Crystal record: NaGaSnO4 (I-4)

NaGaSnO4 was built from NaGaGeO4 (I-4; itself a constructed crystal) by replacing Ge by Sn.

Structure relaxed by r2SCAN in the program VASP. Also run on that structure: the hybrid HSE06 (VASP).

Computing times, on virtual CPUs of a shared AMD EPYC server
Method | k-points | One run
r2SCAN (VASP) | 6×6×6 | 4.4 min on 1 CPU
revTPSS (VASP) | 6×6×6 | 6 min on 1 CPU
MS1 (VASP) | 6×6×6 | 4.3 min on 1 CPU
DD-PBE0 (VASP) | 4×4×4 | 5.2 min on 16 CPUs
HSE06 (VASP) | 3×3×3 | 2.7 min on 6 CPUs
HSE06+BSE (VASP) | 7×7×7 | 20 min on 16 CPUs
One run is the wall time to compute the 7-atom cell from scratch, at fixed geometry with those k-points, plus any analysis of its bands, orbitals and charges, which differs between methods. One run of DD-PBE0 (VASP) leaves out the run for its permittivity. Semilocal runs correct the energies, forces and stresses of HSE06 (VASP) for a coarse k-mesh, and a single run's time leaves them out. The time of a method with +BSE in its name includes its semilocal bands and screening, but not the run whose gap it borrows.

For the thermal conductivity, force constants were fitted to randomly displaced supercells, with k-meshes of their own, for the phonons' Boltzmann equation with three-phonon, four-phonon and isotope scattering. The crystal is perfect, ordered and at its 0 K volume, and conduction and scattering by electrons are left out. With r2SCAN or PBEsol, half of about 90 measured crystals came within a fifth and nine in ten within a factor of 2, not counting the softest and most anharmonic, for which no value is given. Heat that tunnels between modes is added, by Wigner's formula. Where no program gave Born charges under r2SCAN, PBEsol's were used, which in eleven tests changed a value by up to 4%. A learned potential lacks long-range dipole forces, and is typically 10 to 25% from DFT. The HSE06 k-mesh is coarse, which can put its gap about 0.05 eV off.

data_NaGaSnO4
_symmetry_space_group_name_H-M 'I-4'
_symmetry_Int_Tables_number 82
_cell_length_a 5.316
_cell_length_b 5.316
_cell_length_c 7.901
_cell_angle_alpha 90
_cell_angle_beta 90
_cell_angle_gamma 90
loop_
_atom_site_label
_atom_site_fract_x
_atom_site_fract_y
_atom_site_fract_z
O1 0.3248 0.2347 0.1257
Na1 0 0 0
Ga1 0.5 0 0.25
Sn1 0 0 0.5

Property | Method and value
Band gap (eV) | r2SCAN gives 2.96, HSE06 gives 4.05
Formation energy (eV/atom) | r2SCAN gives −1.840
Volume per atom (Å³) | r2SCAN gives 15.95
Mean lattice thermal conductivity at 300 K (W/(m K)) | r2SCAN gives 3.73

In r2SCAN the gap is direct; the valence edge is mainly O p; the conduction edge is mainly O p, Sn s and O s. The hybrid DD-PBE0 in the program VASP disagrees on the band gap, giving 5.35 eV. Excitons were added by the Bethe-Salpeter equation (HSE06+BSE, in VASP), on r2SCAN bands moved rigidly to the gap of HSE06. In tests, such excitons' binding energies lay 10 to 90% above those of published calculations. The ions are held still. In a polar crystal their screening weakens the real binding, at times severalfold if it is well under 1 eV. The equation's k-mesh and limited bands can put its refractive index 5% off, or 10% near the absorption edge. HSE06's gap is often 1 to 3 eV too narrow in a wide-gap crystal, and about 1 eV in a thin film, which puts the excitons too low by as much, and an index up to 15% too high. In HSE06+BSE, the lowest direct exciton's binding energy is 0.73 eV, the lowest bright exciton's energy is 3.33 eV and the mean refractive index at 589 nm is 1.90. The binding energy counts from the smallest direct gap, and that exciton is bright.

At 0 K, PBEsol in the program VASP finds no imaginary vibration at the zone centre.